Relaxed structures: P4/nmm TaMoN(001) on Pm-3m ScAl3(100)

9 cells of TaMoN(001) on 5 of ScAl3(100), with [010] along [012]; the film is strained by −1.0% and −1.0% in the plane and +0.8% along its normal. The learned potential PET-MAD placed the film on the substrate, for up to three pairs of terminations. DFT then relaxed up to 6 Å on each side of the interface, with the rest of the substrate held and the rest of the film rigid, and the same atoms of each slab alone.

The interface (45 Al, 36 Mo, 36 N, 15 Sc and 36 Ta atoms), relaxed in r2SCAN+rVV10:
168
Lattice="4.0794 8.1589 0 -8.1589 4.0794 0 0 0 40.32" pbc="T T F"
Al 0.001 2.037 7.034
Al -6.121 4.082 7.033
Al -2.042 4.082 7.033
Al 2.038 4.082 7.033
Al -4.079 6.117 7.034
Al 0.001 6.117 7.034
Al -2.042 8.161 7.033
Al 2.038 8.161 7.033
Al -4.079 10.196 7.034
Al 0.001 10.196 7.034
Al -2.041 2.041 9.075
Sc -4.081 4.078 9.133
Sc -0.002 4.078 9.133
Al -6.12 6.12 9.075
Al -2.041 6.12 9.075
Al 2.039 6.12 9.075
Sc -4.081 8.158 9.133
Sc -0.002 8.158 9.133
Sc 4.077 8.158 9.133
Al -2.041 10.2 9.075
Al -0.002 2.039 11.163
Al -6.119 4.08 11.163
Al -2.039 4.08 11.163
Al 2.04 4.08 11.163
Al -4.082 6.118 11.163
Al -0.002 6.118 11.163
Al -2.039 8.159 11.163
Al 2.04 8.159 11.163
Al -4.082 10.198 11.163
Al -0.002 10.198 11.163
Al -2.055 2.049 13.229
Sc -4.079 4.062 13.191
Sc -0.003 4.097 13.191
Al -6.121 6.119 13.233
Al -2.028 6.111 13.229
Al 2.047 6.133 13.229
Sc -4.063 8.161 13.19
Sc 4.06 8.157 13.191
Al -2.05 10.185 13.229
Sc -0.002 8.159 13.264
Al -0.08 2.121 15.23
Al -6.202 4.002 15.23
Al -4.005 6.039 15.23
Al -6.04 8.236 15.229
Al -4.081 2.064 15.315
Al -2.042 4.082 15.337
Al -0.002 6.097 15.316
Al -2.065 8.159 15.316
Al 2.06 8.159 15.316
Al -4.082 10.199 15.337
Al -6.122 6.119 16.832
Sc -0.064 0.405 17.421
Sc -4.484 4.019 17.422
Sc 0.404 4.139 17.42
Sc -4.023 7.756 17.422
Sc -0.005 8.162 17.364
Al -2.108 2.344 17.478
Al -1.972 5.815 17.491
Al 2.339 6.19 17.482
Al -2.348 10.133 17.484
N -0.01 1.264 19.634
N -2.744 2.772 19.645
N -5.347 4.082 19.635
N 1.25 4.088 19.634
N -1.354 5.401 19.648
N 2.757 6.821 19.646
N -4.084 6.905 19.634
N -0.008 8.164 19.591
N -2.773 9.509 19.648
Ta -6.127 6.125 19.731
Ta 0.651 6.157 19.887
Ta -2.015 7.508 19.889
Ta 1.999 8.823 19.887
Ta -0.665 10.171 19.889
Ta -0.709 3.285 19.95
Ta -3.389 4.885 19.953
Ta -4.888 8.863 19.95
Ta -3.288 11.543 19.952
Mo 0.007 1.347 21.815
Mo -2.723 2.73 21.832
Mo -5.429 4.101 21.815
Mo 1.332 4.07 21.814
Mo -1.373 5.441 21.832
Mo -4.104 6.824 21.815
Mo 2.715 6.8 21.832
Mo -0.008 8.165 21.805
Mo -2.732 9.53 21.833
Mo -0.684 3.402 23.319
Mo -3.412 4.77 23.319
Mo -6.128 6.125 23.327
Mo 0.669 6.125 23.317
Mo -2.048 7.487 23.317
Mo -4.772 8.841 23.319
Mo 2.031 8.843 23.317
Mo -0.686 10.204 23.317
Mo -3.404 11.569 23.319
Ta -0.009 1.366 25.173
Ta -2.728 2.726 25.173
Ta -5.448 4.086 25.173
Ta 1.351 4.086 25.173
Ta -1.369 5.446 25.173
Ta -4.088 6.805 25.173
Ta 2.711 6.805 25.173
Ta -0.009 8.165 25.173
Ta -2.728 9.525 25.173
N -0.689 3.405 25.517
N -3.409 4.764 25.517
N -6.129 6.124 25.517
N 0.67 6.124 25.517
N -2.049 7.484 25.517
N -4.769 8.844 25.517
N 2.03 8.844 25.517
N -0.689 10.204 25.517
N -3.409 11.563 25.517
N -0.009 1.366 27.445
N -2.729 2.726 27.445
N -5.448 4.086 27.445
N 1.351 4.086 27.445
N -1.369 5.445 27.445
N -4.089 6.805 27.445
N 2.71 6.805 27.445
N -0.009 8.165 27.445
N -2.729 9.525 27.445
Ta -0.689 3.406 27.788
Ta -3.408 4.766 27.788
Ta -6.128 6.126 27.788
Ta 0.671 6.126 27.788
Ta -2.048 7.486 27.788
Ta -4.768 8.845 27.788
Ta 2.031 8.845 27.788
Ta -0.689 10.205 27.788
Ta -3.408 11.565 27.788
Mo -0.014 1.362 29.628
Mo -2.734 2.722 29.628
Mo -5.454 4.082 29.628
Mo 1.345 4.082 29.628
Mo -1.374 5.442 29.628
Mo -4.094 6.801 29.628
Mo 2.705 6.801 29.628
Mo -0.014 8.161 29.628
Mo -2.734 9.521 29.628
Mo -0.692 3.402 31.13
Mo -3.412 4.762 31.13
Mo -6.131 6.122 31.13
Mo 0.668 6.122 31.13
Mo -2.052 7.481 31.13
Mo -4.772 8.841 31.13
Mo 2.027 8.841 31.13
Mo -0.692 10.201 31.13
Mo -3.412 11.561 31.13
Ta -0.013 1.361 32.975
Ta -2.733 2.721 32.975
Ta -5.452 4.08 32.975
Ta 1.347 4.08 32.975
Ta -1.373 5.44 32.975
Ta -4.092 6.8 32.975
Ta 2.707 6.8 32.975
Ta -0.013 8.16 32.975
Ta -2.733 9.52 32.975
N -0.693 3.399 33.342
N -3.413 4.758 33.342
N -6.133 6.118 33.342
N 0.666 6.118 33.342
N -2.053 7.478 33.342
N -4.773 8.838 33.342
N 2.026 8.838 33.342
N -0.693 10.198 33.342
N -3.413 11.557 33.342

The strained slab of P4/nmm TaMoN(001) alone (36 Mo, 36 N and 36 Ta atoms), relaxed in r2SCAN+rVV10:
108
Lattice="4.0794 8.1589 0 -8.1589 4.0794 0 0 0 26.88" pbc="T T F"
N -0.019 1.377 6.547
N -2.738 2.737 6.547
N -5.458 4.097 6.547
N 1.341 4.097 6.547
N -1.378 5.457 6.547
N -4.098 6.817 6.547
N 2.701 6.817 6.547
N -0.019 8.176 6.547
N -2.738 9.536 6.547
Ta -0.698 3.417 6.944
Ta -3.418 4.777 6.944
Ta -6.138 6.137 6.944
Ta 0.661 6.137 6.944
Ta -2.058 7.496 6.944
Ta -4.778 8.856 6.944
Ta 2.021 8.856 6.944
Ta -0.698 10.216 6.944
Ta -3.418 11.576 6.944
Mo -0.019 1.377 8.76
Mo -2.738 2.737 8.76
Mo -5.458 4.097 8.76
Mo 1.341 4.097 8.76
Mo -1.378 5.457 8.76
Mo -4.098 6.817 8.76
Mo 2.701 6.817 8.76
Mo -0.019 8.177 8.76
Mo -2.738 9.536 8.76
Mo -0.698 3.417 10.295
Mo -3.418 4.777 10.295
Mo -6.138 6.137 10.295
Mo 0.661 6.137 10.295
Mo -2.058 7.497 10.295
Mo -4.778 8.857 10.295
Mo 2.021 8.857 10.295
Mo -0.698 10.216 10.295
Mo -3.418 11.576 10.295
Ta -0.019 1.378 12.133
Ta -2.738 2.737 12.133
Ta -5.458 4.097 12.133
Ta 1.341 4.097 12.133
Ta -1.378 5.457 12.133
Ta -4.098 6.817 12.133
Ta 2.701 6.817 12.133
Ta -0.019 8.177 12.133
Ta -2.738 9.537 12.133
N -0.699 3.416 12.476
N -3.419 4.776 12.476
N -6.138 6.136 12.476
N 0.661 6.136 12.476
N -2.059 7.496 12.476
N -4.779 8.855 12.476
N 2.021 8.855 12.476
N -0.699 10.215 12.476
N -3.419 11.575 12.476
N -0.019 1.378 14.405
N -2.739 2.737 14.405
N -5.458 4.097 14.405
N 1.341 4.097 14.405
N -1.379 5.457 14.405
N -4.098 6.817 14.405
N 2.701 6.817 14.405
N -0.019 8.177 14.405
N -2.739 9.537 14.405
Ta -0.698 3.418 14.747
Ta -3.418 4.778 14.747
Ta -6.138 6.137 14.747
Ta 0.661 6.137 14.747
Ta -2.058 7.497 14.747
Ta -4.778 8.857 14.747
Ta 2.021 8.857 14.747
Ta -0.698 10.217 14.747
Ta -3.418 11.577 14.747
Mo -0.024 1.374 16.588
Mo -2.744 2.734 16.588
Mo -5.463 4.094 16.588
Mo 1.336 4.093 16.588
Mo -1.384 5.453 16.588
Mo -4.104 6.813 16.588
Mo 2.696 6.813 16.588
Mo -0.024 8.173 16.588
Mo -2.744 9.533 16.588
Mo -0.702 3.414 18.089
Mo -3.422 4.774 18.089
Mo -6.141 6.133 18.089
Mo 0.658 6.133 18.089
Mo -2.062 7.493 18.089
Mo -4.781 8.853 18.089
Mo 2.018 8.853 18.089
Mo -0.702 10.213 18.089
Mo -3.422 11.572 18.089
Ta -0.023 1.372 19.935
Ta -2.742 2.732 19.935
Ta -5.462 4.092 19.935
Ta 1.337 4.092 19.935
Ta -1.383 5.452 19.935
Ta -4.102 6.812 19.935
Ta 2.697 6.812 19.935
Ta -0.023 8.171 19.935
Ta -2.742 9.531 19.935
N -0.703 3.41 20.302
N -3.423 4.77 20.302
N -6.142 6.13 20.302
N 0.657 6.13 20.302
N -2.063 7.49 20.302
N -4.783 8.849 20.302
N 2.017 8.849 20.302
N -0.703 10.209 20.302
N -3.423 11.569 20.302

The interface (45 Al, 36 Mo, 36 N, 15 Sc and 36 Ta atoms), relaxed in r2SCAN+rVV10:
168
Lattice="4.0794 8.1589 0 -8.1589 4.0794 0 0 0 40.32" pbc="T T F"
Al -2.04 2.045 7.032
Al -6.12 6.124 7.032
Al -2.04 6.124 7.032
Al 2.039 6.124 7.032
Al -2.04 10.204 7.032
Sc 0 0.003 7.054
Sc -4.08 4.083 7.054
Sc 0 4.083 7.054
Sc -4.08 8.162 7.054
Sc 0 8.162 7.054
Al -4.079 2.043 9.061
Al 0 2.043 9.061
Al -6.117 4.086 9.062
Al -2.038 4.086 9.062
Al 2.042 4.086 9.062
Al -4.079 6.122 9.061
Al 0 6.122 9.061
Al -2.038 8.165 9.062
Al 2.042 8.165 9.062
Al -4.079 10.202 9.061
Sc 0 0.001 11.136
Al -2.039 2.042 11.129
Sc -4.08 4.08 11.136
Sc 0 4.08 11.136
Al -6.118 6.121 11.129
Al -2.039 6.121 11.129
Al 2.041 6.121 11.129
Sc -4.08 8.16 11.136
Sc 0 8.16 11.136
Al -2.039 10.201 11.129
Al -0.003 2.036 13.156
Al -6.114 4.078 13.156
Al -2.039 4.081 13.152
Al 2.035 4.084 13.155
Al -4.076 6.125 13.156
Al 0.008 6.158 13.206
Al -2.002 8.153 13.206
Al 2.003 8.167 13.206
Al -4.079 10.2 13.152
Al -0.007 10.162 13.206
Sc -4.044 4.06 15.133
Sc -0.034 4.1 15.131
Sc 4.06 8.125 15.132
Sc -4.059 8.195 15.131
Al -6.118 6.12 15.218
Al -2.019 2.031 15.29
Al -2.059 6.129 15.289
Al 2.031 6.1 15.289
Al -2.03 10.22 15.289
Sc 0.001 8.16 15.436
Al 0.069 2.105 17.153
Al -6.182 4.149 17.154
Al -4.147 6.058 17.153
Al -6.055 8.092 17.152
Al -2.038 4.08 17.274
Al -4.078 10.198 17.274
Al -4.265 2.206 17.516
Al 0.187 5.953 17.514
Al -2.204 7.972 17.515
Al 2.208 8.345 17.515
N 0.658 6.129 19.553
N -2.024 7.505 19.553
N 2.034 8.811 19.552
N -0.648 10.187 19.552
N -0.617 3.395 19.733
N -3.452 4.762 19.733
N -4.758 8.78 19.733
N -3.391 11.615 19.733
Ta -2.657 2.797 19.846
Ta -1.412 5.36 19.846
N -6.114 6.118 19.833
Ta 2.803 6.74 19.846
Ta 0.005 8.157 19.833
Ta -2.793 9.576 19.846
Ta 0.001 1.378 19.893
Ta -5.454 4.074 19.893
Ta 1.384 4.083 19.893
Ta -4.069 6.779 19.893
Mo 0.67 6.131 21.769
Mo -2.022 7.493 21.769
Mo 2.032 8.823 21.769
Mo -0.66 10.185 21.769
Mo -0.672 3.396 21.87
Mo -3.397 4.76 21.87
Mo -6.114 6.118 21.916
Mo -4.756 8.835 21.87
Mo -3.392 11.56 21.87
Mo -0.011 1.351 23.322
Mo -2.718 2.704 23.31
Mo -5.427 4.062 23.322
Mo 1.358 4.095 23.322
Mo -1.351 5.452 23.31
Mo -4.058 6.805 23.322
Mo 2.711 6.801 23.31
Mo 0.005 8.158 23.29
Mo -2.7 9.514 23.31
Ta -0.674 3.398 25.171
Ta -3.394 4.758 25.171
Ta -6.114 6.118 25.171
Ta 0.685 6.118 25.171
Ta -2.034 7.478 25.171
Ta -4.754 8.838 25.171
Ta 2.045 8.838 25.171
Ta -0.675 10.197 25.171
Ta -3.394 11.557 25.171
N 0.005 1.358 25.514
N -2.715 2.717 25.514
N -5.435 4.077 25.514
N 1.365 4.077 25.514
N -1.355 5.437 25.514
N -4.075 6.797 25.514
N 2.724 6.797 25.514
N 0.005 8.157 25.514
N -2.715 9.517 25.514
N -0.675 3.398 27.443
N -3.395 4.758 27.443
N -6.114 6.118 27.443
N 0.685 6.118 27.443
N -2.035 7.478 27.443
N -4.754 8.838 27.443
N 2.045 8.838 27.443
N -0.675 10.197 27.443
N -3.395 11.557 27.443
Ta 0.005 1.359 27.785
Ta -2.714 2.719 27.785
Ta -5.434 4.079 27.785
Ta 1.365 4.079 27.785
Ta -1.354 5.439 27.785
Ta -4.074 6.798 27.785
Ta 2.725 6.798 27.785
Ta 0.006 8.158 27.785
Ta -2.714 9.518 27.785
Mo -0.68 3.395 29.626
Mo -3.4 4.755 29.626
Mo -6.119 6.114 29.626
Mo 0.68 6.114 29.626
Mo -2.04 7.474 29.626
Mo -4.76 8.834 29.626
Mo 2.039 8.834 29.626
Mo -0.68 10.194 29.626
Mo -3.4 11.554 29.626
Mo 0.002 1.355 31.127
Mo -2.718 2.715 31.127
Mo -5.437 4.075 31.127
Mo 1.362 4.075 31.127
Mo -1.358 5.434 31.127
Mo -4.078 6.794 31.127
Mo 2.721 6.794 31.127
Mo 0.002 8.154 31.127
Mo -2.718 9.514 31.127
Ta -0.679 3.393 32.972
Ta -3.398 4.753 32.972
Ta -6.118 6.113 32.972
Ta 0.681 6.113 32.972
Ta -2.039 7.473 32.972
Ta -4.758 8.832 32.972
Ta 2.041 8.832 32.972
Ta -0.679 10.192 32.972
Ta -3.398 11.552 32.972
N 0.001 1.351 33.34
N -2.719 2.711 33.34
N -5.439 4.071 33.34
N 1.361 4.071 33.34
N -1.359 5.431 33.34
N -4.079 6.791 33.34
N 2.72 6.791 33.34
N 0.001 8.151 33.34
N -2.719 9.51 33.34
